Relaxed structures from a DFT study of interstitial Ga in GaN (P63mc)

They can include metastable forms, forms that only their symmetry keeps from distorting, and reference structures, such as a clean host or a free molecule. Many lattices were held, and may come from another functional. Learned potentials proposed many of the starting structures, and made any amorphous part.

A supercell with the defect (79 Ga and 78 N atoms, charge +3), relaxed in r2SCAN:
157
Lattice="11.1438 -2.7574 5.1846 -1.592 -8.2721 10.3692 6.3679 -5.5148 -10.3692" pbc="T T T"
N 7.992 -6.416 -8.386
Ga 6.352 -7.362 -7.769
N 9.548 -7.283 -5.858
N 6.33 -7.377 -5.822
N 12.765 -7.375 -5.821
N 4.786 -4.601 -5.829
Ga 6.353 -9.223 -5.177
Ga 4.742 -6.44 -5.177
Ga 7.816 -6.517 -5.048
Ga 11.276 -6.518 -5.048
N 9.55 -9.174 -3.253
N 6.386 -3.682 -3.252
N 6.378 -9.191 -3.231
N 12.742 -9.187 -3.233
N 15.929 -9.187 -3.232
N 4.781 -6.439 -3.234
N 7.948 -6.439 -3.171
N 11.143 -6.441 -3.171
N 3.197 -3.674 -3.224
Ga 4.783 -10.106 -2.603
Ga 7.962 -10.109 -2.594
Ga 11.148 -10.1 -2.606
Ga 14.33 -10.118 -2.596
Ga 6.34 -7.372 -2.552
Ga 9.546 -7.365 -2.552
Ga 15.869 -7.359 -2.592
Ga 4.786 -4.604 -2.604
Ga 7.949 -4.59 -2.554
Ga 12.75 -7.37 -2.55
N 4.767 -10.092 -0.652
N 11.143 -10.088 -0.659
N 4.795 -4.613 -0.655
N 6.36 -12.86 -0.618
N 7.963 -10.111 -0.634
N 14.319 -10.114 -0.647
N 3.177 -7.352 -0.645
N 6.366 -7.364 -0.619
N 9.552 -7.353 -0.62
N 12.745 -7.349 -0.618
N 7.959 -4.598 -0.621
N 11.147 -4.594 -0.618
N 3.186 -1.855 -0.617
Ga 4.737 -11.923 -0.069
Ga 11.188 -11.921 -0.071
Ga 3.185 -3.733 -0.069
Ga 14.336 -11.952 -0.01
Ga 7.965 -11.944 -0.04
Ga 6.365 -9.198 0.006
Ga 9.554 -9.189 0.007
Ga 12.738 -9.188 -0.001
Ga 4.772 -6.447 0.003
Ga 7.955 -6.439 0.015
Ga 11.146 -6.434 0.015
Ga 14.33 -6.425 0.012
Ga 6.368 -3.684 0.007
Ga 9.551 -3.678 0.013
Ga 1.59 -0.922 -0.038
N 4.666 -11.888 1.897
N 11.25 -11.887 1.894
N 14.348 -11.942 1.942
N 3.157 -9.182 1.947
N 12.749 -9.179 1.946
N 1.572 -6.46 1.946
N 3.183 -3.807 1.898
N 9.521 -14.691 1.98
N 7.961 -11.984 1.98
N 6.368 -9.213 1.959
N 9.548 -9.202 1.958
N 4.777 -6.463 1.953
N 7.957 -6.439 1.961
N 11.143 -6.433 1.96
N 6.359 -3.675 1.959
N 9.55 -3.681 1.959
Ga 6.2 -12.768 2.389
Ga 9.721 -12.772 2.393
Ga 3.184 -2.037 2.39
Ga 12.79 -12.87 2.584
Ga 4.744 -10.063 2.59
Ga 7.961 -10.094 2.607
Ga 11.165 -10.062 2.588
Ga 14.329 -10.107 2.59
Ga 3.171 -7.353 2.595
Ga 6.373 -7.363 2.593
Ga 9.552 -7.348 2.593
Ga 12.738 -7.347 2.58
Ga 1.556 -4.644 2.587
Ga 4.806 -4.645 2.591
Ga 7.964 -4.601 2.593
Ga 11.142 -4.596 2.594
Ga 6.381 -1.85 2.602
Ga 7.955 -13.789 3.691
N 14.316 -15.633 4.528
N 6.429 -12.903 4.511
N 9.485 -12.907 4.511
N 12.722 -12.874 4.535
N 1.592 -10.108 4.547
N 4.782 -10.113 4.539
N 11.127 -10.123 4.536
N 3.184 -7.352 4.548
N 12.721 -7.37 4.53
N 6.364 -7.341 4.545
N 9.558 -7.346 4.544
N 1.593 -4.59 4.536
N 4.776 -4.582 4.539
N 7.969 -4.601 4.543
N 7.958 -10.067 4.553
N 11.149 -4.593 4.556
Ga 12.756 -14.707 5.191
Ga 4.743 -11.927 5.181
Ga 11.172 -11.934 5.185
Ga 14.321 -11.938 5.181
Ga 3.177 -9.187 5.19
Ga 6.351 -9.16 5.195
Ga 9.566 -9.162 5.197
Ga 12.732 -9.2 5.181
Ga 1.59 -6.444 5.19
Ga 4.772 -6.434 5.186
Ga 7.966 -6.435 5.182
Ga 11.148 -6.434 5.18
Ga 3.182 -3.716 5.181
Ga 6.389 -3.705 5.191
Ga 9.553 -3.679 5.181
Ga 7.959 -11.788 5.322
N 12.711 -14.702 7.137
N 11.12 -11.963 7.119
N 3.188 -9.192 7.146
N 6.367 -9.192 7.14
N 9.55 -9.191 7.143
N 1.594 -6.433 7.146
N 4.777 -6.426 7.139
N 7.967 -6.434 7.131
N 11.152 -6.427 7.136
N 7.958 -11.937 7.2
Ga 9.556 -12.865 7.821
Ga 12.722 -12.867 7.782
Ga 1.597 -10.112 7.776
Ga 4.78 -10.11 7.775
Ga 7.958 -10.075 7.82
Ga 11.13 -10.123 7.784
Ga -0.002 -7.351 7.773
Ga 3.191 -7.349 7.769
Ga 6.376 -7.348 7.764
Ga 9.551 -7.35 7.776
N 4.776 -10.117 9.735
N 11.144 -10.115 9.734
N 6.385 -7.359 9.712
N 9.552 -7.364 9.726
N 3.198 -7.349 9.747
N 7.957 -10.109 9.754
Ga 3.191 -9.197 10.33
Ga 11.147 -11.948 10.388
Ga 6.366 -9.187 10.368
Ga 9.552 -9.197 10.379
N 11.148 -11.949 12.341
N 6.352 -9.187 12.321
N 9.55 -9.192 12.332
Ga 7.952 -10.118 12.946
